Relaxed crystal structures

MoCl3 (P-31c), relaxed in r2SCAN+U+rVV10:
{"group": "P-31c", "cell": {"a": 6.193, "c": 11.684}, "sites": [["Mo", "2a", 0, 0, 0.25], ["Mo", "2c", "1/3", "2/3", 0.25], ["Cl", "12i", 0.0106, 0.3335, 0.1293]]}

MoCl3 (Pnna), relaxed in r2SCAN+U+rVV10:
{"group": "Pnna", "cell": {"a": 12.393, "b": 10.187, "c": 6.245}, "sites": [["Mo", "8e", 0.8703, 0.0467, 0.1073], ["Cl", "4d", 0.9551, 0.25, 0.25], ["Cl", "8e", 0.0296, 0.9232, 0.2341], ["Cl", "4c", 0.25, 0, 0.5825], ["Cl", "8e", 0.7093, 0.1583, 0.9689]]}

MoCl5 (C2/m), relaxed in r2SCAN+U+rVV10:
{"group": "C2/m", "cell": {"a": 17.945, "b": 17.638, "c": 5.68, "beta": 90.3}, "sites": [["Mo", "4g", 0, 0.1081, 0], ["Mo", "8j", 0.3333, 0.108, 0.5151], ["Cl", "4i", 0.0538, 0, 0.2407], ["Cl", "8j", 0.0533, 0.1953, 0.2417], ["Cl", "8j", 0.1028, 0.0947, 0.7736], ["Cl", "4i", 0.2793, 0, 0.7537], ["Cl", "4i", 0.3872, 0, 0.2772], ["Cl", "8j", 0.2802, 0.1955, 0.7552], ["Cl", "8j", 0.2305, 0.0948, 0.2849], ["Cl", "8j", 0.4358, 0.0948, 0.7461], ["Cl", "8j", 0.3866, 0.1948, 0.2733]]}

MoCl5 (Pnna), relaxed in r2SCAN+U+rVV10:
{"group": "Pnna", "cell": {"a": 6.071, "b": 5.608, "c": 17.43}, "sites": [["Mo", "4c", 0.25, 0, 0.1432], ["Cl", "4d", 0.4241, 0.25, 0.25], ["Cl", "8e", 0.4035, 0.244, 0.0541], ["Cl", "8e", 0.5539, 0.7725, 0.1572]]}

MoCl3 (Fddd), relaxed in r2SCAN+U+rVV10:
{"group": "Fddd", "origin": 2, "cell": {"a": 7.163, "b": 10.144, "c": 21.42}, "sites": [["Mo", "16g", 0.125, 0.125, 0.7083], ["Cl", "16e", 0.8642, 0.125, 0.125], ["Cl", "32h", 0.628, 0.3688, 0.039]]}
